Relaxed structures: amorphous Sb50Si18Te32

A learned potential made each cell by melting and quenching, and DFT then relaxed it at 0 K.

A cell of the glass, with its volume free (Sb50Si18Te32), relaxed in r2SCAN+rVV10:
100
Lattice="14.7493 0 0 0 14.7493 0 0 0 14.7493" pbc="T T T"
Si 0.092 14.12 0.143
Te 9.787 0.632 0.17
Si 1.919 8.974 0.261
Sb 6.855 13.349 0.487
Te 11.004 8.605 0.941
Sb 8.025 2.646 0.977
Te 12.47 5.395 1.134
Te 5.609 1.242 1.165
Sb 2.079 2.526 1.16
Sb 1.965 6.657 1.547
Te 12.864 13.24 1.462
Sb 12.924 2.487 1.595
Te 2.894 10.747 1.791
Sb 2.113 14.4 1.822
Sb 4.424 3.902 2.147
Sb 13.418 9.439 2.189
Sb 7.978 6.076 2.42
Te 5.39 7.561 2.445
Sb 14.226 6.743 3.024
Sb 6.199 10.298 3.05
Sb 9.108 10.499 3.341
Te 7.468 13.388 3.342
Sb 0.368 2.985 3.475
Sb 10.05 7.786 3.505
Sb 9.542 3.797 3.941
Sb 4.736 13.483 3.973
Sb 10.654 0.923 4.138
Te 14.736 0.234 4.401
Sb 0.742 11.378 4.48
Te 6.926 3.049 4.633
Te 1.943 8.79 4.775
Te 11.641 12.888 4.752
Sb 4.046 1.244 5.119
Te 3.441 5.118 5.709
Sb 12.707 2.166 5.864
Sb 5.711 9.797 5.927
Si 1.951 0.059 6.096
Sb 8.542 0.519 6.106
Te 7.652 6.892 6.105
Sb 8.483 10.875 6.125
Si 4.654 12.183 6.206
Te 13.452 10.442 6.275
Si 2.312 12.441 6.378
Te 10.597 4.371 6.536
Sb 5.984 4.673 6.798
Si 0.375 8.586 6.768
Te 14.255 6.251 6.893
Sb 10.265 13.182 7.17
Sb 10.381 8.95 7.276
Sb 5.388 1.057 7.706
Si 9.785 2.189 7.711
Te 1.105 1.788 7.784
Si 5.333 13.24 8.208
Sb 2.224 5.528 8.329
Te 11.922 0.982 8.414
Si 1.707 11.684 8.505
Te 3.754 8.129 8.713
Si 1.526 9.312 8.671
Sb 8.473 7.475 8.828
Te 14.225 12.744 9.033
Si 3.311 1.735 9.087
Sb 7.691 12.68 9.23
Te 11.175 10.693 9.35
Sb 12.633 7.365 9.488
Te 8.374 3.246 9.554
Sb 12.632 4.46 9.684
Te 4.089 3.966 10.025
Sb 6.965 9.798 10.019
Sb 3.624 12.494 10.073
Te 0.451 3.938 10.522
Si 2.705 0.112 10.669
Sb 0.254 8.56 10.876
Sb 0.153 14.633 11.038
Sb 5.943 1.523 11.318
Te 6.366 6.833 11.319
Sb 9.502 10.046 11.534
Te 10.502 7.384 11.559
Sb 2.573 6.91 11.697
Si 9.4 2.686 11.798
Sb 7.227 13.759 11.945
Te 11.44 13.802 11.86
Te 11.583 3.805 12.271
Si 9.387 0.395 12.412
Sb 5.075 10.691 12.661
Sb 13.36 10.74 12.711
Te 3.681 0.799 12.915
Sb 0.846 12.535 12.949
Sb 7.37 3.795 13.186
Si 3.589 8.606 13.426
Sb 13.597 6.798 13.485
Si 7.063 7.551 13.62
Sb 1.265 5.292 13.791
Te 14.179 1.63 13.881
Sb 4.477 4.691 14.173
Sb 11.201 12.106 14.163
Te 7.316 10.03 14.314
Sb 9.006 6.096 14.446
Si 14.371 9.104 14.537
Si 5.049 7.19 14.655
Sb 3.984 12.754 14.733

A cell of the glass, with its volume free (Sb50Si18Te32), relaxed in r2SCAN+rVV10:
100
Lattice="14.8288 0 0 0 14.8288 0 0 0 14.8288" pbc="T T T"
Sb 9.275 0.014 0.271
Sb 9.312 6.369 0.423
Te 12.934 5.408 0.712
Sb 6.443 6.69 0.664
Sb 7.845 2.463 0.91
Te 3.813 3.709 0.861
Te 0.19 1.66 1.007
Sb 4.099 9.724 1.154
Sb 6.66 11.169 1.199
Sb 1.113 7.876 1.619
Sb 4.423 14.584 1.609
Te 11.51 1.316 1.784
Sb 2.515 12.144 1.866
Sb 13.03 7.921 2.048
Te 13.569 12.491 2.221
Sb 9.567 4.258 2.314
Sb 10.681 10.278 2.29
Sb 5.485 2.31 2.633
Te 9.143 12.692 2.681
Te 8.186 8.918 2.857
Sb 0.626 0.105 3.281
Sb 11.585 14.032 3.599
Sb 1.361 9.813 3.658
Te 7.077 5.199 3.945
Te 2.478 2.223 4.106
Te 14.709 5.05 4.38
Sb 3.949 5.763 4.413
Si 13.217 7.121 4.477
Te 5.054 11.802 4.619
Sb 11.931 3.231 4.759
Te 10.736 6.672 4.837
Sb 6.522 14.261 4.779
Te 9.278 1.761 5.072
Sb 3.546 8.505 5.192
Sb 7.743 10.62 5.182
Te 13.649 0.963 5.393
Sb 14.098 9.203 5.753
Si 7.808 3.652 5.878
Sb 2.029 12.828 5.941
Si 2.721 0.628 6.057
Te 10.878 10.716 6.124
Si 4.982 0.623 6.521
Si 4.176 4.551 6.717
Te 7.075 8.358 6.728
Si 0.604 5.517 6.785
Si 5.799 2.822 6.879
Sb 10.562 13.388 7.041
Sb 1.467 7.994 7.17
Sb 7.702 13.017 7.157
Si 11.798 3.931 7.327
Sb 9.984 8.093 7.385
Sb 9.363 4.967 7.642
Si 2.103 3.992 7.709
Sb 1.129 1.562 7.869
Te 14.709 13.043 7.858
Si 13.474 5.439 8.085
Sb 3.671 11.943 8.205
Te 12.9 7.898 8.305
Si 4.695 14.328 8.546
Te 5.415 5.744 8.663
Te 12.087 1.857 8.782
Sb 6.018 2.962 9.514
Te 7.018 14.549 9.53
Sb 8.174 10.863 9.631
Te 8.827 3.109 9.675
Sb 5.626 9.443 9.71
Sb 3.089 7.095 9.884
Te 10.785 13.169 9.873
Sb 2.9 0.661 10.052
Sb 1.597 12.856 10.106
Sb 1.961 4.473 10.318
Si 14.163 4.784 10.255
Sb 12.137 10.825 10.633
Te 9.999 8.929 10.67
Si 13.066 2.804 10.974
Te 6.942 7.271 11.31
Te 12.912 6.532 11.623
Te 1.045 9.328 11.754
Sb 4.65 11.269 11.798
Te 14.569 1.006 11.871
Sb 7.446 12.01 12.186
Te 5.002 0.274 12.422
Si 2.876 7.719 12.449
Te 10.091 0.903 12.475
Sb 9.378 5.155 12.62
Sb 7.371 3.099 13.005
Sb 11.536 3.232 13.11
Te 11.473 11.953 13.21
Si 4.397 9.256 13.437
Si 6.538 8.369 13.537
Sb 5.244 4.966 13.564
Te 1.733 5.741 13.639
Si 14.212 6.717 13.758
Si 7.92 10.165 13.959
Sb 1.527 12.824 14.02
Sb 2.743 0.723 14.257
Sb 14.511 9.282 14.31
Sb 10.443 9.488 14.256
Sb 6.424 13.813 14.514
Sb 13.782 14.219 14.523

A cell of the glass, with its volume free (Sb50Si18Te32), relaxed in r2SCAN+rVV10:
100
Lattice="14.8747 0 0 0 14.8747 0 0 0 14.8747" pbc="T T T"
Te 7.285 1.114 0.235
Te 14.638 11.887 0.162
Sb 10.453 12.589 0.212
Te 10.783 3.584 0.252
Te 11.565 9.075 0.353
Sb 3.732 6.911 0.451
Sb 5.846 10.877 0.797
Sb 13.851 2.023 0.966
Te 7.049 4.961 1.139
Sb 9.4 7.186 1.061
Si 1.134 10.094 1.335
Sb 3.868 12.991 1.315
Si 8.592 2.976 1.428
Sb 1.332 5.658 1.359
Te 1.226 0.365 1.68
Te 8.015 12.598 1.673
Sb 11.649 5.605 2.087
Sb 14.611 8.015 2.171
Sb 11.673 14.186 2.309
Si 13.523 12.357 2.409
Sb 4.691 3.195 2.463
Si 3.755 7.694 2.942
Sb 2.503 11.297 3.217
Sb 5.386 14.59 3.226
Te 8.266 8.467 3.427
Sb 5.525 9.628 3.422
Sb 12.314 10.33 3.546
Te 9.063 1.987 3.659
Sb 2.195 2.117 3.674
Sb 14.755 3.891 3.746
Si 1.568 7.758 4.002
Sb 4.761 5.64 4.185
Sb 0.411 13.051 4.214
Sb 10.406 12.506 4.323
Sb 10.705 4.324 4.507
Sb 7.731 5.594 4.699
Sb 6.679 12.683 5.033
Si 1.062 5.754 5.136
Sb 3.372 14.753 5.271
Te 12.218 7.143 5.367
Sb 12.936 2.712 5.714
Sb 13.885 11.055 5.84
Sb 1.44 9.564 5.922
Te 6.549 3.361 6.277
Sb 3.084 4.776 6.449
Te 11.639 14.033 6.378
Si 14.227 6.314 6.599
Te 4.332 11.775 6.645
Te 8.364 10.349 6.738
Sb 7.616 14.814 6.682
Sb 9.206 6.679 7.003
Te 0.795 0.152 7.294
Sb 5.757 9.181 7.4
Sb 5.005 0.768 7.583
Sb 9.935 3.925 7.639
Si 13.551 4.385 7.661
Sb 3.191 7.293 7.923
Sb 0.442 8.059 8.183
Sb 11.075 12.056 8.322
Si 6.405 4.368 8.636
Sb 8.202 12.486 8.636
Si 4.336 13.349 8.673
Te 7.168 6.779 8.937
Te 0.687 3.78 9.089
Si 1.995 13.695 9.141
Te 12.304 1.292 9.225
Si 11.81 4.837 9.174
Te 0.439 11.712 9.203
Si 14.826 1.39 9.327
Sb 8.152 2.614 9.412
Te 11.641 7.368 9.391
Si 6.094 9.996 9.906
Sb 8.668 9.776 10.068
Te 4.483 4.183 10.362
Si 3.706 6.596 10.384
Sb 2.428 10.154 10.504
Si 5.502 12.258 10.45
Sb 12.086 13.418 10.669
Te 1.384 0.314 11.127
Sb 9.516 14.695 11.283
Sb 12.351 3.637 11.433
Te 5.624 0.877 11.489
Te 5.167 8.309 11.636
Te 12.589 10.663 11.643
Te 1.592 6.318 11.734
Sb 9.29 3.442 11.944
Si 10.975 7.238 11.852
Te 3.516 12.186 12.148
Sb 7.052 13.419 12.316
Te 8.754 6.179 12.366
Sb 0.869 8.886 12.591
Si 10.851 9.366 12.848
Te 8.488 10.245 12.891
Te 12.843 6.015 12.991
Sb 6.431 3.018 13.218
Te 13.209 0.311 13.644
Sb 10.328 0.406 13.997
Sb 0.752 3.762 14.163
Sb 2.964 9.513 14.479
Te 3.504 2.949 14.667

A cell of the glass, with its volume free (Sb50Si18Te32), relaxed in r2SCAN+rVV10:
100
Lattice="14.764 0 0 0 14.764 0 0 0 14.764" pbc="T T T"
Te 9.765 14.066 0.035
Sb 13.793 9.11 0.273
Sb 2.358 9.333 0.429
Sb 4.799 7.799 0.692
Te 8.553 2.687 0.829
Te 0.346 4.774 0.775
Sb 7.107 9.974 1.84
Sb 2.892 11.778 1.929
Te 0.846 0.892 2.085
Te 5.552 0.297 2.211
Sb 3.735 3.758 2.212
Sb 12.916 7.169 2.269
Sb 8.626 7.477 2.443
Si 11.225 10.886 2.395
Te 13.031 12.695 2.413
Te 12.287 2.158 2.661
Si 7.609 3.546 2.982
Sb 1.031 3.475 3.226
Sb 4.337 6.385 3.159
Si 0.486 11.519 3.188
Sb 8.871 11.939 3.175
Si 6.894 5.757 3.328
Te 0.792 7.314 3.409
Si 5.611 2.474 3.489
Si 11.821 9.074 3.745
Sb 4.767 10.247 3.699
Sb 10.247 0.652 4.109
Sb 11.248 4.645 4.189
Sb 3.536 14.487 4.178
Si 0.437 9.553 4.488
Si 9.22 3.017 4.613
Si 9.784 8.353 4.563
Sb 7.435 14.148 5.219
Sb 12.909 1.124 5.273
Te 0.821 12.965 5.259
Sb 5.05 12.488 5.518
Si 13.165 9.543 5.587
Sb 8.446 10.305 5.578
Te 6.713 5.563 5.864
Sb 5.666 1.661 5.963
Sb 2.273 10.375 6.155
Te 10.235 6.642 6.372
Sb 3.793 3.912 6.624
Sb 13.023 11.943 6.636
Te 1.785 1.846 6.702
Sb 12.179 3.519 6.698
Sb 14.465 5.315 6.687
Sb 5.858 8.694 6.748
Te 3.041 7.471 6.82
Sb 8.076 3.198 6.949
Sb 12.768 7.625 7.39
Te 10.085 10.912 7.741
Sb 7.853 13.388 8.034
Te 9.801 0.669 8.197
Sb 0.397 10.774 8.36
Sb 7.357 7.211 8.747
Te 5.473 10.742 8.715
Sb 13.454 0.636 8.847
Te 5.392 0.155 8.918
Si 0.634 2.329 8.884
Te 2.107 12.901 9.044
Si 14.674 4.545 9.195
Sb 4.223 4.016 9.488
Sb 2.914 7.983 9.618
Te 10.509 5.093 9.74
Si 5.078 6.499 9.772
Sb 6.664 2.342 10.16
Sb 7.683 9.765 10.156
Si 12.777 4.213 10.606
Sb 14.146 8.532 10.668
Te 2.167 1.488 10.772
Sb 1.671 5.588 10.777
Si 12.378 1.895 10.884
Sb 0.316 14.02 10.928
Te 11.365 9.2 10.986
Te 11.239 13.004 11.02
Sb 9.943 0.825 11.063
Te 7.136 13.132 11.282
Si 10.874 6.826 11.605
Si 5.686 6.568 11.997
Sb 7.664 4.89 12.181
Te 0.159 10.868 12.186
Sb 4.135 12.774 12.343
Sb 2.946 10.034 12.437
Si 12.681 5.654 12.484
Te 6.331 8.948 12.599
Te 5.417 1.692 12.692
Sb 0.007 7.055 13.039
Sb 0.747 3.018 13.223
Te 13.204 1.288 13.264
Te 3.721 5.993 13.529
Sb 8.164 11.989 13.588
Sb 9.291 6.661 13.697
Sb 12.072 12.823 13.762
Te 1.751 13.502 13.943
Sb 6.223 3.797 14.386
Te 11.277 4.717 14.383
Sb 2.682 1.332 14.731
Te 11.078 10.027 14.71
Te 5.589 12.374 14.761

A cell of the glass, with its volume free (Sb50Si18Te32), relaxed in r2SCAN+rVV10:
100
Lattice="14.7999 0 0 0 14.7999 0 0 0 14.7999" pbc="T T T"
Te 2.236 14.199 0.449
Sb 11.188 10.686 0.459
Sb 13.134 1.848 0.653
Sb 2.118 4.208 0.751
Sb 14.654 8.22 0.767
Sb 9.893 3.413 0.941
Te 5.717 1.831 1.293
Te 6.824 8.908 1.357
Sb 8.387 11.337 1.711
Te 9.504 14.311 1.753
Te 10.946 5.888 1.851
Sb 7.274 4.082 2.116
Te 1.344 10.251 2.179
Sb 14.669 0.314 2.568
Te 13.243 12.622 2.559
Sb 3.104 2.209 2.708
Te 4.213 7.227 3.004
Te 11.795 9.318 3.057
Te 0.508 6.307 3.324
Te 4.818 11.803 3.316
Sb 7.236 0.216 3.561
Si 11.238 13.837 3.562
Si 2.051 8.347 3.671
Sb 8.25 6.943 3.892
Te 12.241 1.224 4.201
Sb 8.726 2.596 4.2
Sb 4.645 4.008 4.334
Si 8.526 10.963 4.342
Sb 11.73 4.864 4.44
Si 9.751 8.985 4.525
Sb 2.897 13.293 4.682
Te 0.654 3.001 4.817
Sb 13.218 7.241 5.048
Si 6.25 10.588 5.022
Sb 5.832 7.96 5.241
Si 9.97 12.648 5.195
Sb 0.705 11.452 5.499
Sb 5.243 1.568 5.839
Te 2.15 9.089 6.076
Sb 2.501 4.574 6.224
Sb 9.561 5.742 6.204
Te 8.423 14.326 6.201
Sb 7.28 3.542 6.487
Te 1.094 0.586 7.207
Sb 10.318 8.422 7.172
Si 11.172 12.233 7.186
Te 12.745 10.273 7.261
Sb 4.069 13.371 7.304
Te 13.019 3.571 7.406
Te 5.651 11.057 7.408
Te 12.205 14.565 7.508
Sb 14.274 6.109 7.596
Sb 3.412 2.345 7.911
Sb 1.426 12.439 8.17
Te 6.934 7.264 8.347
Sb 8.697 2.185 8.642
Sb 5.179 4.964 8.839
Te 9.366 11.775 8.886
Te 6.605 0.251 9.161
Sb 11.059 4.463 9.264
Sb 12.174 7.154 9.302
Sb 3.773 8.351 9.533
Sb 0.267 1.405 9.819
Si 13.073 14.513 9.884
Sb 1.347 9.8 9.966
Sb 13.641 12.049 10.285
Sb 0.835 5.137 10.359
Sb 7.257 3.956 10.518
Te 8.592 7.452 10.603
Sb 11.1 10.658 10.854
Te 6.414 11.089 10.936
Sb 3.514 5.9 11.132
Te 3.65 13.274 11.219
Sb 9.392 14.7 11.17
Sb 5.842 1.67 11.495
Sb 14.751 7.661 11.634
Si 1.615 14.775 11.56
Si 11.862 0.616 11.676
Si 5.017 9.082 11.696
Sb 11.928 3.222 11.787
Si 2.22 11.249 12.012
Si 6.787 7.677 12.414
Si 14.317 4.137 12.491
Sb 0.207 12.886 12.731
Sb 9.989 12.406 12.847
Sb 9.243 4.211 13.057
Si 7.648 11.321 13.11
Sb 8.141 1.445 13.318
Te 3.664 3.132 13.371
Si 1.996 1.21 13.494
Te 6.3 5.549 13.625
Te 13.159 6.03 13.691
Sb 2.011 7.402 13.729
Te 13.648 10.142 13.662
Sb 3.586 9.844 13.762
Te 10.256 8.384 13.85
Si 7.859 9.105 13.907
Sb 12.624 14.292 13.936
Si 0.4 2.746 14.172
Te 6.451 12.751 14.788

A cell of the glass, with its volume free (Sb50Si18Te32), relaxed in r2SCAN+rVV10:
100
Lattice="14.8286 0 0 0 14.8286 0 0 0 14.8286" pbc="T T T"
Te 1.255 11.298 0.133
Sb 5.817 13.268 0.748
Si 4.327 5.869 0.824
Si 6.413 6.974 0.792
Sb 8.207 11.456 0.863
Te 10.242 8.954 0.976
Te 5.946 9.467 1.262
Sb 12.43 3.184 1.403
Sb 2.574 7.687 1.379
Sb 11.576 6.107 1.461
Sb 4.021 1.925 1.716
Si 0.878 5.787 1.803
Sb 10.773 13.387 1.807
Te 13.251 0.032 1.949
Te 9.582 2.883 1.921
Te 1.254 1.478 2.066
Te 13.62 9.409 2.269
Sb 2.47 13.145 2.469
Si 13.804 6.882 2.617
Te 7.725 6.137 2.747
Sb 4.514 4.422 3.022
Sb 8.916 0.458 3.094
Si 2.02 4.824 3.634
Te 3.827 10.903 3.648
Sb 7.368 8.832 3.84
Sb 4.196 0.343 4.113
Si 1.051 2.78 4.233
Te 10.789 6.134 4.179
Te 0.27 12.656 4.208
Sb 13.365 3.293 4.447
Sb 0.68 9.76 4.445
Te 7.425 12.049 4.419
Sb 11.155 9.22 4.452
Te 11.488 12.249 4.774
Sb 6.558 1.935 4.982
Sb 13.743 6.384 5.218
Sb 4.883 8.037 5.239
Si 10.044 1.072 5.418
Sb 12.606 0.72 5.524
Sb 1.963 6.624 5.495
Te 2.262 1.344 5.966
Sb 4.645 12.31 5.967
Te 9.236 3.397 6.122
Si 9.303 12.376 6.054
Sb 13.359 9.055 6.309
Te 9.256 8.601 6.637
Sb 4.902 3.656 6.707
Te 6.391 6.092 6.739
Si 9.074 14.494 6.995
Sb 6.511 0.016 7.149
Sb 1.901 12.889 7.227
Sb 5.027 9.878 7.539
Sb 2.108 10.04 7.592
Si 9.224 10.876 7.805
Sb 2.238 4.911 8.051
Sb 13.315 12.563 8.33
Sb 12.778 0.67 8.395
Te 12.54 4.193 8.664
Sb 6.148 2.248 8.995
Sb 8.991 2.961 8.959
Te 0.341 6.943 9.093
Te 7.256 11.618 9.145
Sb 10.085 0.258 9.295
Sb 10.913 6.422 9.518
Sb 3.979 6.769 9.546
Te 3.441 13.651 9.56
Sb 12.608 8.914 9.72
Sb 10.973 11.353 9.664
Te 1.432 2.701 9.877
Sb 6.453 5.342 9.993
Sb 7.778 7.957 10.233
Te 1.907 9.884 10.426
Si 14.159 3.847 10.639
Te 14.297 13.171 10.919
Si 1.837 12.323 10.995
Si 0.089 5.94 11.426
Te 7.763 0.259 11.988
Sb 2.62 6.088 12.005
Te 13.515 1.879 12.081
Te 5.863 8.683 12.237
Sb 4.995 0.611 12.278
Sb 11.193 5.805 12.304
Si 9.138 7.403 12.448
Sb 12.714 9.708 12.479
Te 9.756 3.402 12.567
Sb 6.458 4.349 12.715
Sb 5.082 12.582 12.902
Te 8.939 11.438 12.964
Si 2.514 12.671 13.217
Si 10.254 9.28 13.322
Si 7.112 6.785 13.438
Sb 14.033 7.351 13.522
Sb 1.937 8.492 13.504
Te 1.45 0.097 13.655
Sb 3.743 4.154 13.741
Si 11.681 2.287 13.788
Te 10.901 14.687 13.855
Sb 13.913 13.386 14.35
Sb 6.755 1.007 14.543
Te 0.284 4.274 14.723
